Relaxed structures: amorphous SiO2/HfO2 with an oxide layer of 75% Al and 25% Ta

Each slab has the added oxide between SiO2 below and HfO2 above. Learned potentials melted, quenched and relaxed it. DFT then relaxed only its middle, for up to 12 steps.

A slab (Al6Hf24O110Si24Ta2), relaxed in r2SCAN:
166
Lattice="10.5 0 0 0 10.5 0 0 0 29" pbc="T T F"
O 1.002 2.716 5.404
O 2.278 7.878 5.426
O 2.104 0.169 5.467
O 9.487 4.816 5.521
O 1.642 5.239 5.533
O 3.65 2.209 5.669
O 10.461 9.365 5.729
Si 0.465 4.179 5.946
Si 2.14 1.703 6.019
Si 1.547 9.244 6.008
O 4.192 6.049 6.111
Si 2.596 6.413 6.131
O 9.032 7.354 6.112
O 7.857 9.764 6.075
O 6.905 5.936 6.169
O 5.622 3.816 6.268
O 6.033 1.217 6.441
Si 8.516 5.862 6.383
Si 9.152 8.893 6.54
Si 4.952 2.414 6.617
Si 5.515 5.344 6.784
Si 6.982 0.121 7.143
O 0.287 3.91 7.536
O 1.738 9.137 7.611
O 2.01 1.713 7.655
O 2.138 6.531 7.686
O 8.753 5.523 7.946
O 6.092 9.52 7.973
O 8.085 0.843 8.127
O 4.447 2.524 8.167
O 9.304 9.105 8.176
O 5.449 5.414 8.42
O 3.814 0.083 8.535
Si 2.284 7.912 8.508
Si 9.769 4.477 8.637
Si 3.244 1.565 8.697
O 3.886 8.082 8.757
Si 4.805 9.402 8.944
Si 9.044 10.46 9.128
O 8.859 3.363 9.384
O 10.375 0.667 9.795
O 0.242 5.024 9.778
O 1.447 7.724 9.912
Si 5.529 5.274 10.027
O 3.052 2.067 10.186
O 5.661 1.566 10.36
O 4.506 4.129 10.494
O 6.968 4.738 10.531
O 5.368 9.262 10.467
O 8.04 10.303 10.505
Si 8.136 3.699 10.806
O 5.233 6.649 10.773
Si 4.437 2.571 10.89
O 9.501 7.909 10.983
Si 6.939 0.944 11.168
Si 0.531 7.359 11.234
Si 0.543 1.181 11.28
Si 0.228 4.462 11.307
O 0.672 2.854 11.396
O 7.806 2.284 11.479
Si 4.964 8.052 11.537
O 1.925 0.432 11.671
O 9.188 4.397 11.834
O 0.855 5.852 11.92
O 3.409 8.29 11.871
Al 9.242 9.295 12.059
O 10.029 0.442 12.336
O 4.351 2.469 12.465
O 0.731 8.365 12.542
O 6.511 0.364 12.575
O 5.764 8.105 12.922
Hf 2.286 9.469 12.967
O 8.622 9.5 13.676
Hf 4.652 2.803 14.334
Al 9.918 0.031 14.399
Hf 6.995 0.604 14.439
O 5.204 4.694 14.542
O 7.895 4.983 14.524
Al 5.218 8.381 14.544
O 8.945 1.504 14.604
O 3.626 9.216 14.575
O 1.192 10.386 14.585
O 6.752 2.607 14.67
Al 8.388 3.186 14.799
O 4.974 0.872 14.875
O 2.869 2.396 15.055
Si 6.435 5.476 15.178
O 6.581 9.328 15.396
O 5.676 6.93 15.471
O 8.395 7.29 15.492
Hf 2.954 0.58 15.693
O 9.588 3.754 15.945
O 0.443 6.391 15.947
Si 7.966 8.689 16.13
O 9.292 9.686 16.13
Ta 9.233 5.687 16.165
O 6.959 5.282 16.756
O 3.434 6.029 16.989
O 1.518 1.059 17.218
O 6.946 0.915 17.347
O 4.047 0.805 17.359
O 1.784 8.336 17.444
O 1.287 4.357 17.518
Ta 1.668 6.164 17.476
O 4.516 8.41 17.615
O 7.181 8.398 17.555
Hf 5.337 6.551 17.69
Hf 0.24 2.671 17.81
Hf 0.243 9.663 17.886
O 9.153 5.747 17.98
Hf 5.554 10.083 17.981
O 9.746 0.855 18.395
O 8.898 3.189 18.498
O 5.503 4.739 18.573
O 9.512 8.545 18.786
Hf 7.525 4.669 18.924
Hf 7.94 1.384 18.994
Hf 2.914 1.349 19.079
Hf 3.041 8.355 19.132
O 1.565 6.604 19.337
Al 7.881 8.261 19.29
O 3.814 3.011 19.425
O 6.959 6.675 19.437
O 1.215 2.59 19.493
O 4.157 6.551 19.478
O 1.553 9.949 19.498
O 6.965 9.919 19.543
O 4.186 10.096 19.517
O 6.746 2.905 19.629
Al 4.136 4.704 19.745
O 2.704 1.227 21.173
O 7.951 1.223 21.161
O 2.707 4.725 21.179
O 7.954 4.73 21.163
O 2.704 8.22 21.172
O 7.953 8.222 21.167
O 0.18 1.226 21.362
O 5.425 1.216 21.361
O 0.181 4.722 21.367
O 5.43 4.719 21.37
O 0.179 8.224 21.361
O 5.428 8.216 21.367
Hf 6.541 2.968 21.645
Hf 6.542 9.968 21.65
Hf 1.298 2.974 21.661
Hf 1.298 6.473 21.658
Hf 6.547 6.469 21.655
Hf 1.296 9.973 21.652
Hf 9.207 1.222 22.746
Hf 9.208 4.722 22.75
Hf 9.211 8.223 22.749
Hf 3.96 1.215 22.758
Hf 3.963 4.716 22.763
Hf 3.96 8.214 22.758
O 2.668 2.967 23.136
O 7.916 2.975 23.112
O 2.668 6.475 23.135
O 7.918 6.474 23.129
O 2.668 9.972 23.124
O 7.916 9.979 23.119
O 5.112 2.962 23.18
O 10.356 2.971 23.182
O 5.112 6.464 23.185
O 10.357 6.475 23.176
O 5.111 9.965 23.183
O 10.357 9.973 23.175

A slab (Al6Hf24O110Si24Ta2), relaxed in r2SCAN:
166
Lattice="10.5 0 0 0 10.5 0 0 0 29" pbc="T T F"
O 3.56 4.599 5.34
O 1.228 3.155 5.543
O 6.222 5.467 5.594
O 5.62 2.829 5.666
O 1.014 5.761 5.693
O 0.452 0.403 5.937
Si 5.069 4.354 5.986
Si 2.032 4.522 5.992
O 8.871 6.285 6.008
O 6.392 0.08 6.051
O 6.923 8.059 6.115
O 0.21 8.219 6.197
Si 7.275 6.494 6.349
Si 0.953 1.858 6.504
Si 10.4 6.647 6.494
Si 6.131 1.59 6.618
Si 7.186 9.444 6.93
Si 10.399 9.663 6.87
O 8.786 9.761 7.04
O 2.431 1.623 7.113
O 7.603 1.926 7.177
O 10.278 2.245 7.558
O 4.848 4.446 7.593
O 2.263 4.556 7.604
O 5.017 1.381 7.771
O 8.531 4.134 7.933
O 7.056 6.276 7.94
Si 8.781 2.547 8.065
O 0.083 6.417 8.104
Si 3.51 1.493 8.305
O 0.661 9.747 8.316
O 6.623 9.384 8.465
Si 3.548 4.322 8.562
Si 7.683 5.137 8.871
O 3.064 0.186 9.114
O 3.448 2.837 9.21
Si 1.435 0.123 9.503
Si 10.409 5.775 9.541
O 0.571 4.303 9.573
O 9.056 2.44 9.693
O 1.021 1.689 9.806
O 6.613 4.388 9.838
O 3.634 5.384 9.774
O 8.837 5.579 9.895
Si 7.079 9.026 10.005
O 8.325 8.009 10.11
Si 0.049 2.908 10.261
O 7.609 10.449 10.442
O 0.3 6.972 10.57
O 1.063 9.972 10.916
O 5.94 8.478 11.108
O 6.777 2.105 11.269
Si 6.441 3.669 11.306
Si 9.436 7.587 11.263
Si 3.811 5.193 11.382
Si 7.759 0.89 11.72
O 4.903 4.043 11.707
O 0.096 3.413 11.818
O 9.396 0.977 11.954
O 2.4 4.774 12.008
O 4.287 6.627 12.017
Si 10.494 10.252 12.131
O 9.628 8.904 12.162
O 9.028 6.523 12.338
Si 5.402 7.707 12.435
O 7.41 4.163 12.468
Si 1.114 4.224 12.809
O 7.096 0.23 13.032
Al 8.052 5.507 13.184
O 6.612 6.87 13.234
O 0.824 10.381 13.464
O 0.489 5.411 13.711
O 4.913 8.6 13.764
O 1.561 3.105 13.887
Hf 5.964 0.012 14.596
O 4.809 1.509 14.678
O 7.962 5.707 14.937
Si 7.026 7.028 14.858
Al 1.293 10.164 15.067
Al 0.923 6.111 15.229
O 7.737 8.436 15.153
O 2.536 8.991 15.422
O 9.76 2.429 15.546
O 2.707 6.407 15.452
O 2.01 1.12 15.617
Ta 1.167 2.734 15.677
Ta 4.049 8.021 15.722
O 5.756 6.66 15.787
O 7.188 0.865 15.927
Al 4.714 2.657 15.98
O 6.447 3.425 16.021
O 10.187 7.101 16.066
O 10.374 9.893 16.116
Al 8.09 2.517 16.201
O 3.137 3.528 16.16
Al 9.174 8.571 16.186
O 5.183 9.478 16.337
O 0.864 4.705 16.464
Hf 6.7 5.059 17.243
O 8.544 4.068 17.33
Hf 2.936 5.332 17.308
O 4.008 7.261 17.487
O 4.948 1.814 17.59
O 0.823 1.965 17.658
O 8.086 6.612 17.728
O 8.439 9.35 17.708
O 4.807 4.669 17.776
Hf 6.454 0.419 17.901
Hf 10.018 0.397 17.937
O 8.252 1.608 17.884
Hf 9.981 5.691 17.882
O 1.352 6.549 18.045
O 2.729 4.099 18.95
O 6.251 9.287 19.049
O 6.678 4.044 19.132
O 0.213 9.544 19.069
Hf 4.698 3.013 19.238
O 3.051 9.246 19.171
Hf 8.417 3.058 19.337
O 10.162 4.183 19.303
Hf 7.975 7.962 19.263
Hf 4.584 8.054 19.338
Hf 1.34 2.783 19.394
Hf 1.48 8.061 19.377
O 9.829 6.951 19.647
O 6.393 1.529 19.707
O 9.95 1.569 19.811
O 3.052 1.752 19.827
O 6.405 6.848 19.787
O 3.099 6.751 19.903
O 1.224 2.756 21.439
O 4.727 2.76 21.436
O 8.218 2.763 21.44
O 1.24 8.006 21.432
O 4.734 8.009 21.432
O 8.226 8.01 21.438
O 1.229 0.23 21.628
O 4.733 0.234 21.627
O 8.231 0.233 21.63
O 1.232 5.478 21.631
O 4.732 5.481 21.634
O 8.232 5.484 21.641
Hf 2.981 1.348 21.916
Hf 9.98 1.346 21.921
Hf 6.481 1.352 21.919
Hf 2.984 6.597 21.918
Hf 6.481 6.6 21.924
Hf 9.985 6.594 21.921
Hf 1.23 4.01 23.024
Hf 4.729 4.01 23.024
Hf 8.228 4.011 23.028
Hf 1.235 9.259 23.017
Hf 4.733 9.262 23.016
Hf 8.232 9.263 23.021
O 2.979 2.716 23.391
O 6.473 2.718 23.396
O 9.974 2.714 23.394
O 2.978 5.16 23.449
O 2.988 7.967 23.389
O 6.478 7.969 23.396
O 9.989 7.965 23.388
O 2.982 10.409 23.441
O 6.484 10.412 23.444
O 9.982 10.405 23.447
O 6.479 5.161 23.453
O 9.984 5.156 23.454

A slab (Al6Hf24O110Si24Ta2), relaxed in r2SCAN:
166
Lattice="10.5 0 0 0 10.5 0 0 0 29" pbc="T T F"
O 8.038 7.598 5.367
O 9.515 9.741 5.39
O 1.297 8.131 5.453
O 1.598 0.231 5.617
O 1.614 5.299 5.57
O 8.597 4.931 5.753
O 6.602 9.758 5.846
O 2.584 2.646 5.867
Si 8.099 9.102 5.997
Si 0.568 9.525 5.95
O 4.185 0.449 6.328
Si 8.619 6.443 6.331
Si 1.216 6.733 6.293
Si 2.69 1.112 6.45
O 0.085 3.268 6.365
Si 1.607 3.85 6.375
O 10.165 6.702 6.733
Si 9.147 3.828 6.828
O 7.977 2.748 6.994
Si 5.559 10.349 6.986
O 2.138 6.81 7.628
O 8.351 9.051 7.609
O 0.426 9.484 7.576
O 6.371 1.012 7.733
O 7.773 6.522 7.704
O 2.039 4.202 7.893
O 2.243 1.185 8.019
O 9.152 0.88 8.194
Si 7.746 1.691 8.19
O 5.19 9.317 8.218
O 9.245 4.48 8.336
Si 9.56 9.828 8.364
Si 2.451 5.575 8.641
Si 8.066 5.465 8.884
O 4.051 5.562 8.886
O 6.657 4.666 8.963
Si 2.522 1.227 9.586
O 3.768 0.268 9.84
O 7.596 2.036 9.773
Si 5.383 5.326 9.847
Si 4.946 9.68 9.796
O 9.411 9.425 9.883
O 1.695 5.691 10.049
O 3.017 2.698 10.067
O 8.655 6.095 10.214
O 6.347 10.233 10.402
O 1.235 0.784 10.488
O 6.186 6.474 10.762
O 4.335 8.552 10.802
Si 6.793 1.218 10.931
O 4.749 4.438 11.049
O 0.323 7.673 11.044
O 5.4 1.981 11.087
Si 4.17 2.956 11.161
Si 9.617 8.695 11.283
Si 1.285 6.437 11.417
Si 7.689 6.511 11.455
O 8.251 8.011 11.848
Si 1.057 0.206 12.004
O 2.606 7.109 12.099
Si 3.398 8.514 12.137
O 2.357 9.775 12.262
O 10.203 9.848 12.272
O 7.513 1.179 12.352
O 0.514 5.473 12.418
O 3.523 2.603 12.609
O 8.024 5.48 12.638
O 0.934 1.419 13.072
Al 9.595 5.041 13.282
O 4.268 8.654 13.508
Al 7.157 1.016 14.033
O 9.866 3.448 13.965
O 5.366 0.844 14.347
Si 0.523 2.404 14.297
Ta 3.602 2.158 14.4
O 1.942 3.038 14.806
O 9.66 6.077 14.805
O 8.214 10.446 14.849
O 7.25 2.519 15.05
O 1.988 6.522 15.026
O 3.002 0.557 15.149
O 4.628 3.486 15.235
Hf 4.46 9.649 15.155
Al 0.432 7.195 15.285
O 4.636 6.355 15.546
O 0.122 1.435 15.599
O 0.202 8.903 15.605
Al 9.696 10.377 15.62
O 7.016 5.363 15.69
Si 3.214 6.899 15.983
Ta 6.306 3.61 16.1
O 6.028 8.614 16.107
Al 6.136 6.823 16.343
O 3.135 8.498 16.345
Hf 8.983 5.343 16.578
O 10.487 3.877 16.943
O 0.26 6.801 17.088
O 7.881 3.772 17.421
O 7.958 6.947 17.379
O 2.872 6.275 17.52
O 9.871 10.445 17.455
Hf 0.799 1.905 17.629
O 1.87 0.147 17.709
O 4.73 0.084 17.71
O 5.447 2.868 17.684
O 2.319 3.349 17.806
Hf 0.796 8.9 17.765
O 7.194 0.158 17.98
Hf 1.234 5.126 17.972
O 5.464 6.973 18.035
Hf 5.936 8.966 18.145
Al 5.921 1.379 18.499
O 9.775 5.296 18.885
O 9.826 1.941 19.032
Hf 8.734 0.049 19.189
O 9.811 8.651 19.158
Hf 3.263 10.454 19.232
Hf 8.503 3.581 19.305
Hf 3.844 6.751 19.317
Hf 8.55 6.972 19.3
Hf 3.675 3.288 19.354
O 1.99 8.684 19.462
O 4.611 4.991 19.605
O 4.518 8.768 19.561
O 4.628 1.55 19.722
O 2.047 1.705 19.72
O 7.301 1.866 19.705
O 7.333 8.699 19.687
O 2.02 5.278 19.765
O 7.43 5.262 19.803
O 3.201 3.471 21.38
O 8.453 3.471 21.384
O 3.204 6.971 21.377
O 8.455 6.97 21.382
O 3.204 10.471 21.378
O 8.454 10.471 21.382
O 0.674 3.472 21.575
O 5.924 3.469 21.574
O 0.675 6.971 21.574
O 5.928 6.97 21.573
O 0.675 10.471 21.57
O 5.926 10.471 21.574
Hf 1.79 1.722 21.861
Hf 7.041 1.721 21.866
Hf 1.789 5.222 21.861
Hf 7.04 5.219 21.865
Hf 1.791 8.721 21.859
Hf 7.042 8.72 21.864
Hf 4.453 3.468 22.965
Hf 9.704 3.47 22.968
Hf 4.454 6.97 22.961
Hf 9.705 6.971 22.967
Hf 4.454 10.469 22.964
Hf 9.707 10.469 22.965
O 3.158 1.722 23.336
O 8.41 1.723 23.341
O 3.157 5.225 23.335
O 8.408 5.222 23.34
O 3.159 8.724 23.334
O 8.409 8.723 23.339
O 0.352 1.719 23.388
O 5.601 1.72 23.391
O 0.351 5.221 23.389
O 5.599 5.218 23.387
O 0.352 8.721 23.387
O 5.601 8.719 23.387

A slab (Al6Hf24O110Si24Ta2), relaxed in r2SCAN:
166
Lattice="10.5 0 0 0 10.5 0 0 0 28" pbc="T T F"
O 3.55 8.438 5.001
O 6.117 7.909 5.062
O 8.722 7.001 5.233
O 0.806 8.001 5.195
O 2.307 5.9 5.442
Si 2.321 7.546 5.623
O 5.354 0.035 5.66
O 6.654 5.325 5.703
Si 4.986 8.916 5.687
Si 7.18 6.887 5.793
O 6.625 2.439 6.065
Si 10.06 7.42 6.099
O 7.717 10.283 6.529
Si 6.469 0.862 6.585
O 0.992 3.598 6.636
Si 6.401 3.985 6.646
Si 1.484 5.181 6.69
O 0.138 6.085 6.86
O 4.889 4.062 7.215
O 2.421 7.739 7.238
O 9.618 8.591 7.151
O 7.299 7.582 7.279
O 4.834 8.659 7.294
Si 8.091 9.01 7.516
O 7.447 4.266 7.845
O 2.571 5.163 7.916
Si 1.266 2.675 7.971
O 0.709 1.144 8.083
Si 3.432 8.661 8.088
O 2.777 10.134 8.081
O 6.251 1.048 8.21
O 2.889 2.609 8.162
Si 3.678 4.028 8.282
Si 1.589 0.121 9.045
O 7.591 9.461 9.005
O 0.707 3.694 9.107
Si 7.676 4.184 9.434
Si 6.624 0.17 9.557
O 3.583 7.964 9.562
O 0.564 9.481 9.561
O 8.812 3.097 9.739
O 4.073 4.438 9.782
O 8.148 5.646 9.998
Si 10.283 3.304 10.346
O 6.43 3.736 10.343
O 5.178 10.289 10.258
O 2.504 0.474 10.351
O 7.496 0.928 10.68
O 0.469 1.917 10.806
O 4.396 2.129 10.857
Si 4.914 3.615 10.865
Si 3.971 0.604 11.025
Si 3.329 7.673 11.139
O 9.807 7.739 11.096
Si 0.465 8.866 11.066
O 10.211 4.443 11.5
O 1.903 8.307 11.533
O 3.215 6.158 11.72
Ta 8.556 6.375 11.68
O 7.132 7.547 11.973
O 4.59 8.293 11.986
O 0.166 10.08 12.097
Si 0.277 1.174 12.233
Si 7.817 1.132 12.272
O 4.848 4.131 12.412
O 3.693 0.263 12.592
O 9.309 1.788 12.586
O 7.719 5.038 12.798
O 6.804 2.2 12.877
Si 5.801 7.787 12.918
O 7.853 10.171 12.937
O 1.518 1.645 13.179
Al 6.486 3.837 13.208
Al 0.046 4.595 13.201
O 9.971 6.287 13.242
Ta 3.478 5.518 13.518
O 5.379 6.304 13.499
O 1.731 4.741 13.613
Si 2.922 0.99 13.845
O 6.222 8.433 14.335
O 3.983 1.955 14.534
O 3.055 7.06 14.488
O 10.105 3.742 14.629
Si 9.932 7.021 14.723
O 10.388 8.563 14.665
Hf 8.042 9.507 14.776
O 9.815 0.55 14.921
O 6.077 4.152 14.895
O 8.33 7.278 14.91
O 2.262 0.03 15.017
O 3.518 4.446 15.26
Hf 6.602 6.119 15.308
Al 10.025 2.209 15.422
Al 0.625 9.96 15.361
O 6.901 0.4 15.457
Al 4.734 3.065 15.68
O 0.321 6.125 15.681
Hf 1.489 4.489 15.92
O 1.174 2.446 16.121
Al 3.521 7.443 16.14
O 5.035 6.524 16.459
O 7.73 5.697 16.827
O 8.995 2.344 16.869
O 3.815 8.984 16.948
O 6.059 2.502 16.954
O 8.477 9.569 16.966
O 2.588 6.183 17.136
O 0.741 10.04 17.13
Hf 7.471 0.959 17.209
O 3.606 2.603 17.168
Hf 2.171 1.036 17.373
O 0.565 4.481 17.907
O 5.963 0.461 18.53
Hf 4.421 5.968 18.514
O 0.483 7.764 18.547
Hf 9.728 9.32 18.52
Hf 4.94 2.38 18.606
Hf 9.907 2.815 18.622
O 1.003 1.693 18.712
O 5.804 4.572 18.737
Hf 7.493 6.002 18.676
O 5.847 7.506 18.749
Hf 4.761 9.249 18.654
Hf 1.386 6.123 18.821
O 3.495 0.69 18.986
O 8.794 0.841 19.031
O 8.471 7.761 19.15
O 8.567 4.328 19.195
O 3.074 4.604 19.2
O 3.243 7.624 19.209
O 4.599 2.556 20.774
O 9.848 2.553 20.773
O 4.6 6.045 20.773
O 9.848 6.05 20.772
O 4.602 9.545 20.768
O 9.854 9.547 20.772
O 2.069 2.548 20.963
O 7.319 2.55 20.967
O 2.07 6.047 20.964
O 7.32 6.048 20.969
O 2.074 9.548 20.971
O 7.325 9.546 20.961
Hf 8.437 0.8 21.249
Hf 3.186 0.8 21.253
Hf 3.189 4.299 21.255
Hf 8.438 4.299 21.255
Hf 3.189 7.797 21.251
Hf 8.441 7.797 21.254
Hf 0.6 2.548 22.358
Hf 5.851 2.548 22.36
Hf 0.602 6.047 22.358
Hf 5.851 6.046 22.36
Hf 0.601 9.547 22.36
Hf 5.854 9.546 22.352
O 4.554 0.8 22.724
O 9.802 0.802 22.725
O 4.556 4.305 22.733
O 9.806 4.305 22.73
O 4.558 7.798 22.723
O 9.808 7.8 22.73
O 1.745 0.8 22.782
O 6.996 0.795 22.774
O 1.749 4.296 22.781
O 7 4.295 22.785
O 1.751 7.795 22.78
O 7.001 7.8 22.781

A slab (Al6Hf24O110Si24Ta2), relaxed in r2SCAN:
166
Lattice="10.5 0 0 0 10.5 0 0 0 29" pbc="T T F"
O 10.174 3.996 5.328
O 0.719 6.55 5.396
O 10.313 9.225 5.489
O 7.575 3.194 5.63
O 9.475 1.37 5.72
O 2.319 4.42 5.707
O 6.128 1.006 5.806
Si 9.132 2.937 6.037
O 4.923 3.544 5.981
Si 0.816 5 5.961
Si 0.765 8.012 6.1
O 4.152 6.164 6.249
O 2.261 8.677 6.16
Si 6.217 2.586 6.307
Si 10.264 0.127 6.373
O 5.412 8.695 6.383
Si 3.755 4.588 6.48
O 3.888 0.28 6.56
O 1.303 0.606 6.589
Si 5.433 10.312 6.701
Si 2.505 10.096 6.962
Si 4.936 7.294 7.125
O 9.269 3.171 7.641
O 0.504 5.069 7.559
O 6.242 6.45 7.573
O 0.287 7.834 7.644
O 9.679 10.195 7.836
O 6.409 2.52 7.933
O 3.454 4.271 8.043
O 8.171 8.088 7.994
O 6.099 10.469 8.183
Si 9.75 4.507 8.426
O 4.032 7.667 8.43
Si 9.619 8.668 8.394
O 8.523 5.543 8.552
Si 7.463 6.754 8.565
O 2.544 9.824 8.554
Si 6.594 1.3 8.994
Si 3.165 8.62 9.406
Si 3.38 3.945 9.647
O 8.065 1.187 9.675
O 3.121 2.376 9.867
O 10.169 4.183 9.941
O 9.91 8.438 9.95
O 7.131 7.011 10.098
O 5.6 1.386 10.243
O 2.161 4.814 10.283
O 2 7.993 10.312
O 4.136 9.479 10.458
O 4.622 4.516 10.571
Al 3.992 1.144 10.718
Si 0.733 4.795 10.992
Si 0.532 7.88 10.988
O 4.488 6.955 11.141
Si 8.443 1.224 11.259
O 0.334 6.318 11.351
O 9.919 1.857 11.482
Si 7.134 7.252 11.677
Si 4.679 8.481 11.678
Si 4.824 5.472 11.901
O 6.26 8.591 11.943
O 8.5 10.231 11.88
O 7.476 2.269 12.047
O 3.442 0.977 12.325
O 6.483 5.814 12.25
O 0.258 8.797 12.299
O 0.721 3.911 12.365
O 8.504 7.594 12.427
Si 0.02 2.508 12.83
Si 9.198 9.064 12.778
O 5.051 3.992 13.012
O 3.886 8.78 12.991
O 3.765 5.911 13.231
Hf 6.993 3.64 13.336
O 1.041 1.428 13.436
Si 2.63 1.179 13.674
O 9.404 2.797 14.015
Al 3.735 7.521 14.123
O 9.062 9.416 14.31
O 3.082 2.594 14.359
Ta 3.648 4.326 14.552
O 2.788 0.081 14.834
O 2.162 7.848 14.78
O 7.376 4.982 14.867
O 10.036 6.199 14.892
O 6.858 2.598 15.002
O 2.189 5.18 15.324
O 4.952 7.378 15.332
Al 1.124 6.566 15.391
Hf 8.719 2.087 15.824
O 4.816 4.25 15.916
Hf 8.424 6.277 15.931
Al 8.786 9.421 16.045
O 7.624 8.034 16.131
Hf 2.005 9.41 16.157
O 7.731 0.412 16.298
Al 6.515 4.091 16.269
O 0.029 10.174 16.266
O 0.808 7.629 16.801
O 7.87 3.301 17.174
Hf 5.49 7.538 17.159
O 6.697 5.661 17.277
Al 6.346 0.573 17.431
O 5.212 1.905 17.427
O 3.562 8.78 17.401
O 9.799 1.939 17.616
O 9.177 6.029 17.809
O 4.116 6.14 17.815
O 2.039 0.301 17.899
O 6.101 9.421 17.936
O 9.041 9.222 17.978
Hf 0.071 0.165 18.266
Hf 0.127 7.248 18.609
O 1.467 5.824 18.949
O 6.93 1.037 19.104
Hf 8.46 2.502 19.189
Hf 7.711 5.619 19.239
O 6.628 7.366 19.246
O 1.061 8.944 19.235
Hf 3.033 9.546 19.213
Hf 5.151 2.401 19.299
O 6.697 3.771 19.417
Ta 3.251 5.85 19.374
Hf 7.615 9.089 19.406
O 4.158 0.649 19.85
O 4.004 4.104 19.792
O 9.212 4.225 19.849
O 9.419 0.716 19.871
O 9.075 7.572 19.919
O 3.775 7.65 19.893
O 2.737 2.399 21.5
O 7.988 2.401 21.505
O 2.729 5.885 21.503
O 7.979 5.885 21.505
O 2.736 9.389 21.502
O 7.988 9.389 21.503
O 0.012 2.391 21.695
O 5.263 2.394 21.698
O 0.005 5.887 21.699
O 5.255 5.893 21.704
O 0.012 9.386 21.691
O 5.258 9.39 21.698
Hf 4.147 0.643 21.986
Hf 9.398 0.638 21.985
Hf 4.141 4.142 21.99
Hf 9.388 4.138 21.991
Hf 4.141 7.64 21.99
Hf 9.393 7.636 21.987
Hf 1.479 2.39 23.083
Hf 6.73 2.393 23.087
Hf 1.474 5.886 23.087
Hf 6.725 5.891 23.09
Hf 1.478 9.386 23.083
Hf 6.728 9.39 23.085
O 0.331 0.636 23.51
O 2.77 0.642 23.451
O 5.581 0.642 23.513
O 8.021 0.643 23.452
O 0.324 4.137 23.517
O 2.765 4.139 23.461
O 5.574 4.142 23.519
O 8.015 4.142 23.466
O 0.327 7.639 23.515
O 2.766 7.638 23.458
O 5.577 7.645 23.52
O 8.018 7.638 23.456
